Relaxed structures: Pnma PtSi(100) on R3m NiS(11-20)

4 cells of PtSi(100) on 5 of NiS(11-20), with [001] along [1-102]; the film is strained by +1.4% and −1.8% in the plane and +0.2% along its normal. The learned potential PET-MAD placed the film on the substrate, for up to three pairs of terminations. DFT then relaxed up to 6 Å on each side of the interface, with the rest of the substrate held and the rest of the film rigid, and the same atoms of each slab alone.

The interface (45 Ni, 40 Pt, 45 S and 40 Si atoms), relaxed in r2SCAN+rVV10:
170
Lattice="2.0784 5.4683 0 -13.5097 5.4683 0 0 0 40.96" pbc="T T F"
S 0.057 0.907 6.692
S -10.335 6.375 6.692
S -7.218 6.375 6.692
S -4.1 6.375 6.692
S -0.982 6.375 6.692
Ni -11.931 4.934 7.452
Ni -8.814 4.934 7.452
Ni -5.696 4.934 7.452
Ni -2.578 4.934 7.452
Ni 0.539 4.934 7.452
Ni -1.423 1.765 8.077
Ni -11.815 7.233 8.077
Ni -8.698 7.233 8.077
Ni -5.58 7.233 8.077
Ni -2.462 7.233 8.077
S -7.275 3.82 8.402
S -4.158 3.82 8.402
S -1.04 3.82 8.402
S -11.432 9.288 8.402
S -8.315 9.288 8.402
S -1.554 0.944 10.09
S -11.946 6.413 10.09
S -8.828 6.413 10.09
S -5.711 6.413 10.09
S -2.593 6.413 10.09
Ni -10.425 4.749 10.426
Ni -7.308 4.749 10.426
Ni -4.19 4.749 10.426
Ni -1.073 4.749 10.426
Ni -11.465 10.217 10.426
Ni -3.121 1.44 11.658
Ni -0.004 1.44 11.658
S -8.906 3.628 11.658
S -5.789 3.628 11.658
S -2.671 3.628 11.658
S 0.446 3.628 11.658
Ni -10.395 6.908 11.658
Ni -7.278 6.908 11.658
Ni -4.16 6.908 11.658
S -9.946 9.097 11.658
Ni -10.396 4.748 12.905
Ni -7.278 4.748 12.905
Ni -4.16 4.748 12.905
Ni -1.043 4.748 12.905
Ni -11.435 10.217 12.905
S -1.632 0.92 13.252
S -12.024 6.388 13.252
S -8.906 6.388 13.252
S -5.789 6.388 13.252
S -2.671 6.388 13.252
S -0.589 3.631 14.825
S -6.812 3.651 14.802
S -3.714 3.656 14.809
S -10.976 9.097 14.812
S -7.845 9.123 14.796
Ni -2.155 2.018 15.103
Ni -6.233 7.488 15.128
Ni -3.128 7.494 15.14
Ni -12.491 7.479 15.218
Ni -9.361 7.505 15.167
S -0.69 0.865 16.206
Ni -8.29 4.181 16.378
Ni -5.167 4.159 16.423
Ni -2.065 4.164 16.427
Ni 1.034 4.156 16.428
S -7.912 6.369 16.414
S -4.757 6.351 16.394
S -1.675 6.352 16.402
Ni -9.247 9.691 16.413
S -11.01 6.436 16.487
Ni -2.069 1.994 17.566
Ni -6.218 7.496 17.57
Ni -3.159 7.469 17.648
Ni -9.392 7.521 17.668
S -0.53 3.547 18.004
S -6.763 3.729 18.015
S -7.762 9.014 18.005
S -10.777 9.486 17.994
S -3.71 3.575 18.111
Ni -12.077 7.716 18.065
S -1.458 0.634 19.173
Ni -12.792 5.596 19.515
S -2.736 6.161 19.464
S -5.903 6.588 19.546
S -9.137 6.452 19.587
Ni -0.993 4.768 19.731
Ni -9.752 4.43 19.903
Ni -4.421 4.91 19.869
Ni -7.388 5.125 19.981
S -12.23 7.595 20.276
Si -6.266 8.419 20.919
Si -9.612 9.847 21.094
Si 0.31 6.023 21.293
Si -2.874 7.292 21.291
Pt -6.268 3.653 21.933
Pt -10.582 7.886 22.115
Pt -0.497 3.899 22.208
Pt -13.046 6.323 22.164
Pt -2.902 2.348 22.277
Pt -9.654 4.96 22.341
Pt -3.804 5.172 22.321
Pt -7.172 6.442 22.275
Si -5.017 7.065 22.999
Si -8.396 8.308 23.07
Si -11.793 9.697 23.063
Si -1.66 5.687 23.154
Si -0.901 2.163 23.932
Si -11.011 6.232 23.924
Si -4.315 3.525 24.005
Si -7.679 4.841 23.97
Pt -6.473 2.933 24.904
Pt -13.154 5.665 24.92
Pt -3.028 1.574 25.035
Pt -0.053 4.236 25.042
Pt -9.822 4.288 25.022
Pt -6.879 6.984 25.043
Pt -10.23 8.351 24.991
Pt -3.461 5.619 25.085
Si -5.67 5.091 25.936
Si -12.391 7.815 25.94
Si -2.247 3.74 25.965
Si -9.049 6.473 25.951
Si 0.416 5.823 26.798
Si -2.962 7.19 26.798
Si -6.339 8.557 26.798
Si -9.716 9.924 26.798
Pt -2.879 2.256 27.752
Pt -6.256 3.623 27.752
Pt -0.365 3.66 27.819
Pt -9.633 4.99 27.752
Pt -3.742 5.028 27.819
Pt -13.011 6.357 27.752
Pt -7.119 6.395 27.819
Pt -10.497 7.762 27.819
Si -1.58 5.562 28.773
Si -4.957 6.929 28.773
Si -8.335 8.296 28.773
Si -11.712 9.663 28.773
Si -0.9 2.186 29.658
Si -4.278 3.554 29.658
Si -7.655 4.921 29.658
Si -11.033 6.288 29.658
Pt -3.067 1.642 30.52
Pt -6.445 3.009 30.52
Pt -9.822 4.376 30.52
Pt -13.2 5.743 30.52
Pt -0.134 4.347 30.614
Pt -3.511 5.714 30.614
Pt -6.889 7.081 30.614
Pt -10.266 8.448 30.614
Si -2.305 3.783 31.65
Si -5.682 5.15 31.65
Si -9.06 6.517 31.65
Si -12.437 7.885 31.65
Si 0.423 5.786 32.515
Si -2.954 7.153 32.515
Si -6.331 8.52 32.515
Si -9.709 9.887 32.515
Pt -2.886 2.152 33.344
Pt -6.264 3.519 33.344
Pt -9.641 4.886 33.344
Pt -13.019 6.253 33.344
Pt -0.37 3.662 33.452
Pt -3.747 5.029 33.452
Pt -7.124 6.396 33.452
Pt -10.502 7.763 33.452
Si -1.593 5.53 34.254
Si -4.97 6.897 34.254
Si -8.348 8.264 34.254
Si -11.725 9.631 34.254

The strained slab of Pnma PtSi(100) alone (40 Pt and 40 Si atoms), relaxed in r2SCAN+rVV10:
80
Lattice="2.0784 5.4683 0 -13.5097 5.4683 0 0 0 26.88" pbc="T T F"
Si 0.318 5.885 6.908
Si -3.06 7.251 6.908
Si -6.434 8.62 6.91
Si -9.814 9.986 6.909
Pt -2.99 2.303 7.732
Pt -6.365 3.671 7.734
Pt -9.744 5.037 7.733
Pt -13.122 6.405 7.732
Pt -0.452 3.825 7.928
Pt -3.829 5.192 7.929
Pt -7.204 6.558 7.928
Pt -10.584 7.926 7.929
Si -1.669 5.661 8.71
Si -5.045 7.028 8.71
Si -8.424 8.393 8.709
Si -11.802 9.762 8.709
Si -0.909 2.085 9.57
Si -4.285 3.452 9.571
Si -7.662 4.82 9.57
Si -11.041 6.186 9.57
Pt -3.028 1.493 10.619
Pt -6.405 2.86 10.62
Pt -9.782 4.227 10.618
Pt -13.16 5.595 10.619
Pt -0.066 4.186 10.739
Pt -3.443 5.553 10.739
Pt -6.821 6.92 10.739
Pt -10.198 8.287 10.74
Si -2.267 3.657 11.58
Si -5.645 5.024 11.58
Si -9.022 6.391 11.579
Si -12.4 7.758 11.58
Si 0.404 5.798 12.466
Si -2.974 7.165 12.466
Si -6.351 8.532 12.466
Si -9.729 9.899 12.466
Pt -2.891 2.231 13.421
Pt -6.268 3.598 13.421
Pt -9.646 4.965 13.421
Pt -13.023 6.332 13.421
Pt -0.377 3.635 13.487
Pt -3.754 5.002 13.487
Pt -7.132 6.369 13.487
Pt -10.509 7.736 13.487
Si -1.592 5.536 14.442
Si -4.969 6.903 14.442
Si -8.347 8.27 14.442
Si -11.724 9.637 14.442
Si -0.913 2.161 15.326
Si -4.29 3.528 15.326
Si -7.667 4.895 15.326
Si -11.045 6.262 15.326
Pt -3.08 1.616 16.189
Pt -6.457 2.983 16.189
Pt -9.835 4.35 16.189
Pt -13.212 5.717 16.189
Pt -0.146 4.321 16.282
Pt -3.523 5.688 16.282
Pt -6.901 7.055 16.282
Pt -10.278 8.422 16.282
Si -2.317 3.758 17.319
Si -5.695 5.125 17.319
Si -9.072 6.492 17.319
Si -12.449 7.859 17.319
Si 0.411 5.76 18.184
Si -2.966 7.128 18.184
Si -6.344 8.495 18.184
Si -9.721 9.862 18.184
Pt -2.899 2.126 19.012
Pt -6.276 3.493 19.012
Pt -9.653 4.86 19.012
Pt -13.031 6.228 19.012
Pt -0.382 3.637 19.12
Pt -3.759 5.004 19.12
Pt -7.137 6.371 19.12
Pt -10.514 7.738 19.12
Si -1.605 5.505 19.922
Si -4.983 6.872 19.922
Si -8.36 8.239 19.922
Si -11.738 9.606 19.922

The interface (45 Ni, 40 Pt, 45 S and 40 Si atoms), relaxed in r2SCAN+rVV10:
170
Lattice="2.0784 5.4683 0 -13.5097 5.4683 0 0 0 40.32" pbc="T T F"
S -12.401 6.144 6.518
S -9.284 6.144 6.518
S -6.166 6.144 6.518
S -3.048 6.144 6.518
S 0.069 6.144 6.518
Ni -10.877 4.707 7.151
Ni -7.76 4.707 7.151
Ni -4.642 4.707 7.151
Ni -1.525 4.707 7.151
Ni 1.593 4.707 7.151
S -6.217 3.534 8.072
S -3.1 3.534 8.072
S 0.018 3.534 8.072
S -10.374 9.002 8.072
S -7.256 9.002 8.072
Ni -3.238 1.38 8.274
Ni -0.121 1.38 8.274
Ni -10.513 6.848 8.274
Ni -7.395 6.848 8.274
Ni -4.278 6.848 8.274
Ni -10.383 4.801 9.616
Ni -7.265 4.801 9.616
Ni -4.148 4.801 9.616
Ni -1.03 4.801 9.616
Ni -11.422 10.269 9.616
S -1.658 0.946 9.837
S -12.05 6.415 9.837
S -8.933 6.415 9.837
S -5.815 6.415 9.837
S -2.697 6.415 9.837
S -6.828 3.654 11.42
S -3.71 3.654 11.42
S -0.593 3.654 11.42
S -10.985 9.122 11.42
S -7.867 9.122 11.42
Ni -2.082 2.014 11.767
Ni -12.474 7.483 11.767
Ni -9.356 7.483 11.767
Ni -6.239 7.483 11.767
Ni -3.121 7.483 11.767
S -0.593 0.894 13.014
Ni -8.317 4.174 13.014
Ni -5.199 4.174 13.014
Ni -2.082 4.174 13.014
Ni 1.036 4.174 13.014
S -10.985 6.362 13.014
S -7.867 6.362 13.014
S -4.75 6.362 13.014
S -1.632 6.362 13.014
Ni -9.356 9.642 13.014
Ni -2.082 2.014 14.26
Ni -12.474 7.483 14.26
Ni -9.356 7.483 14.26
Ni -6.239 7.483 14.26
Ni -3.121 7.483 14.26
S -6.823 3.645 14.635
S -3.705 3.679 14.621
S -0.585 3.66 14.596
S -10.989 9.107 14.621
S -7.861 9.102 14.608
S -1.599 0.902 16.128
S -8.915 6.313 16.121
S -5.772 6.354 16.133
S -12.051 6.323 16.174
S -2.66 6.483 16.186
Ni -1.015 4.799 16.436
Ni -10.397 4.666 16.502
Ni -7.311 4.787 16.555
Ni -4.149 4.845 16.574
Ni -11.49 10.187 16.55
Ni -2.949 1.578 17.702
S -2.637 3.738 17.668
Ni -10.427 6.759 17.709
Ni -7.105 6.893 17.72
Ni 0.033 1.414 17.78
S 0.371 3.627 17.828
S -5.807 3.758 17.823
Ni -4.091 7.03 17.778
S -10.128 8.971 17.793
S -6.896 9.045 17.848
Ni -1.131 4.916 18.866
Ni -10.658 4.434 19.007
S -8.729 6.431 19.041
Ni -3.829 4.938 19.142
Ni -11.582 10.128 19.116
S -1.459 1.051 19.377
S -11.883 6.179 19.391
S -2.337 6.708 19.36
S -5.498 6.719 19.485
Ni -8.32 4.44 19.779
Si -6.072 4.548 20.022
Si 1.188 3.293 20.752
Si -2.273 4.448 20.801
Si -8.983 7.385 20.931
Pt -0.97 2.588 21.418
Pt -11.169 6.816 21.62
Pt -4.944 8.166 21.621
Pt -4.428 4.022 21.664
Pt -8.238 9.451 21.699
Pt 1.897 5.332 21.822
Pt -1.581 6.649 21.772
Pt -7.844 5.448 21.919
Si -3.814 6.21 22.511
Si -0.313 4.751 22.551
Si -7.005 7.576 22.627
Si -10.377 8.966 22.653
Si -6.383 4.147 23.45
Si 0.298 1.503 23.485
Si -3.04 2.806 23.45
Si -9.793 5.57 23.486
Pt -0.923 3.405 24.441
Pt -11.037 7.479 24.448
Pt -4.265 4.749 24.452
Pt -1.753 6.16 24.546
Pt -5.113 7.508 24.491
Pt -8.496 8.885 24.534
Pt 1.606 4.777 24.576
Pt -7.617 6.095 24.557
Si -1.658 1.23 25.442
Si -5.028 2.577 25.449
Si -8.395 3.915 25.468
Si -11.796 5.312 25.46
Si 1.101 3.225 26.303
Si -2.276 4.593 26.303
Si -5.653 5.96 26.303
Si -9.031 7.327 26.303
Pt -1.06 2.691 27.257
Pt -4.437 4.058 27.257
Pt -7.815 5.425 27.257
Pt 1.882 5.388 27.324
Pt -11.192 6.793 27.257
Pt -1.495 6.755 27.324
Pt -4.873 8.122 27.324
Pt -8.25 9.489 27.324
Si -0.28 4.854 28.278
Si -3.658 6.221 28.278
Si -7.035 7.588 28.278
Si -10.413 8.955 28.278
Si 0.339 1.394 29.163
Si -3.038 2.761 29.163
Si -6.415 4.128 29.163
Si -9.793 5.495 29.163
Pt -0.871 3.306 30.025
Pt -4.248 4.673 30.025
Pt -7.626 6.04 30.025
Pt -11.003 7.407 30.025
Pt 1.651 4.702 30.119
Pt -1.726 6.069 30.119
Pt -5.104 7.436 30.119
Pt -8.481 8.803 30.119
Si -1.633 1.164 31.155
Si -5.011 2.531 31.155
Si -8.388 3.898 31.155
Si -11.766 5.265 31.155
Si 1.094 3.263 32.02
Si -2.283 4.63 32.02
Si -5.661 5.997 32.02
Si -9.038 7.364 32.02
Pt -1.052 2.796 32.849
Pt -4.429 4.163 32.849
Pt -7.807 5.53 32.849
Pt -11.184 6.897 32.849
Pt 1.887 5.386 32.957
Pt -1.49 6.753 32.957
Pt -4.868 8.12 32.957
Pt -8.245 9.488 32.957
Si -0.267 4.886 33.759
Si -3.644 6.253 33.759
Si -7.022 7.62 33.759
Si -10.399 8.987 33.759

The interface (45 Ni, 40 Pt, 45 S and 40 Si atoms), relaxed in r2SCAN+rVV10:
170
Lattice="2.0784 5.4683 0 -13.5097 5.4683 0 0 0 40.32" pbc="T T F"
S -7.588 3.625 6.587
S -4.47 3.626 6.587
S -1.353 3.626 6.587
S -11.745 9.094 6.587
S -8.627 9.094 6.587
Ni -2.939 2.309 7.24
Ni 0.178 2.31 7.24
Ni -10.214 7.778 7.24
Ni -7.096 7.778 7.24
Ni -3.978 7.778 7.24
S -1.425 0.957 8.14
S -11.817 6.426 8.14
S -8.699 6.426 8.14
S -5.581 6.426 8.14
S -2.464 6.426 8.14
Ni -10.527 4.643 8.556
Ni -7.409 4.643 8.556
Ni -4.292 4.643 8.556
Ni -1.174 4.643 8.556
Ni -11.566 10.111 8.556
Ni -3.057 1.426 9.804
Ni 0.06 1.426 9.804
S -5.87 3.626 9.839
S -2.753 3.626 9.839
S 0.365 3.626 9.839
Ni -10.332 6.894 9.804
Ni -7.214 6.894 9.804
Ni -4.096 6.894 9.804
S -10.027 9.094 9.839
S -6.91 9.094 9.839
Ni -10.432 4.761 11.051
Ni -7.315 4.761 11.051
Ni -4.197 4.761 11.051
Ni -1.079 4.761 11.051
Ni -11.472 10.229 11.051
S -1.632 0.92 11.4
S -12.024 6.388 11.4
S -8.906 6.388 11.4
S -5.789 6.388 11.4
S -2.671 6.388 11.4
S -6.828 3.654 12.949
S -3.71 3.654 12.949
S -0.593 3.654 12.949
S -10.985 9.122 12.949
S -7.867 9.122 12.949
Ni -2.082 2.014 13.296
Ni -12.474 7.483 13.296
Ni -9.356 7.483 13.296
Ni -6.239 7.483 13.296
Ni -3.121 7.483 13.296
Ni -8.306 4.195 14.541
Ni -2.1 4.171 14.545
Ni 1.027 4.159 14.543
S -11.009 6.348 14.535
S -4.74 6.386 14.547
Ni -9.348 9.628 14.547
S -0.618 0.886 14.568
Ni -5.195 4.188 14.551
S -7.868 6.377 14.552
S -1.634 6.371 14.551
Ni -2.101 2.015 15.83
Ni -12.514 7.447 15.784
Ni -9.38 7.47 15.781
Ni -6.217 7.548 15.771
Ni -3.112 7.516 15.795
S -6.782 3.736 16.143
S -0.625 3.67 16.119
S -10.989 9.065 16.108
S -3.714 3.692 16.176
S -7.861 9.108 16.166
S -12.142 6.253 17.695
S -9.099 6.42 17.681
S -2.68 6.414 17.712
S -5.808 6.565 17.686
S -1.703 0.901 17.817
Ni -11.53 10.176 17.919
Ni -10.499 4.786 18.012
Ni -1.117 4.801 18.141
Ni -4.264 4.91 18.133
Ni -7.372 5.208 18.335
S 0.401 3.391 18.851
Ni -4.155 7.161 19.107
S -2.778 3.681 19.209
Ni -0.122 1.278 19.27
S -5.905 3.876 19.302
Ni -10.66 6.808 19.3
Ni -3.18 1.483 19.41
S -8.942 4.182 19.413
Ni -6.687 7.47 19.425
S -10.016 8.975 19.389
Si -1.71 5.09 20.629
Si -8.627 7.544 20.598
Si -12.02 9.134 20.705
Si -5.252 6.423 20.881
Pt -9.437 5.555 21.533
Pt 0.456 5.601 21.556
Pt -2.988 6.87 21.587
Pt -2.56 2.895 21.697
Pt -5.922 4.239 21.677
Pt -12.617 6.991 21.66
Pt -9.774 9.589 21.734
Pt -6.552 8.208 21.849
Si -0.393 3.403 22.492
Si -3.779 4.748 22.552
Si -7.308 6.016 22.615
Si -10.526 7.417 22.605
Si -3.21 1.319 23.392
Si -13.346 5.42 23.381
Si -4.53 8.124 23.4
Si -10.012 4.062 23.468
Pt 0.056 4.869 24.387
Pt -3.339 6.234 24.401
Pt -2.475 3.47 24.481
Pt -5.852 4.797 24.466
Pt -9.211 6.179 24.467
Pt -12.609 7.549 24.484
Pt -6.702 7.58 24.495
Pt -10.092 8.958 24.456
Si -1.258 1.559 25.4
Si -4.617 2.913 25.405
Si -7.995 4.287 25.424
Si -11.378 5.667 25.418
Si -1.869 4.98 26.25
Si -5.246 6.347 26.25
Si -8.624 7.714 26.25
Si -12.001 9.082 26.25
Pt 0.292 5.515 27.205
Pt -3.085 6.881 27.205
Pt -6.463 8.249 27.205
Pt -9.84 9.616 27.205
Pt -2.65 2.818 27.271
Pt -6.027 4.185 27.271
Pt -9.404 5.552 27.271
Pt -12.782 6.919 27.271
Si -0.487 3.352 28.226
Si -3.865 4.719 28.226
Si -7.242 6.086 28.226
Si -10.619 7.453 28.226
Si -3.185 1.343 29.11
Si -6.563 2.711 29.11
Si -9.94 4.078 29.11
Si -13.318 5.445 29.11
Pt 0.103 4.9 29.973
Pt -3.274 6.267 29.973
Pt -6.652 7.634 29.973
Pt -10.029 9.001 29.973
Pt -2.419 3.504 30.066
Pt -5.796 4.871 30.066
Pt -9.174 6.238 30.066
Pt -12.551 7.605 30.066
Si -1.212 1.573 31.103
Si -4.59 2.94 31.103
Si -7.967 4.308 31.103
Si -11.345 5.675 31.103
Si -1.862 4.943 31.968
Si -5.239 6.31 31.968
Si -8.616 7.677 31.968
Si -11.994 9.044 31.968
Pt 0.284 5.41 32.797
Pt -3.093 6.777 32.797
Pt -6.47 8.144 32.797
Pt -9.848 9.511 32.797
Pt -2.654 2.819 32.905
Pt -6.032 4.186 32.905
Pt -9.409 5.553 32.905
Pt -12.787 6.921 32.905
Si -0.501 3.32 33.707
Si -3.878 4.687 33.707
Si -7.255 6.054 33.707
Si -10.633 7.421 33.707
